Relaxed structures: BaTiO3/PbSnO3 on BaTiO3(001)

Each layer is strained to the substrate's lattice, and an alloy is one ordered cell. In a superlattice, the layers' middles were held while the interfaces relaxed.

Bulk PbSnO3, strained in its (001) plane, started from a⁻a⁻c⁺ tilts (PbSnO3), relaxed in r2SCAN:
{"group": "Pnma", "cell": {"a": 5.649, "b": 8.32, "c": 5.649}, "sites": [["O", "4c", 0.0069, 0.25, 0.0523], ["O", "8d", 0.2059, 0.0225, 0.7053], ["Pb", "4c", 0.0182, 0.75, 0.5039], ["Sn", "4a", 0, 0, 0]]}
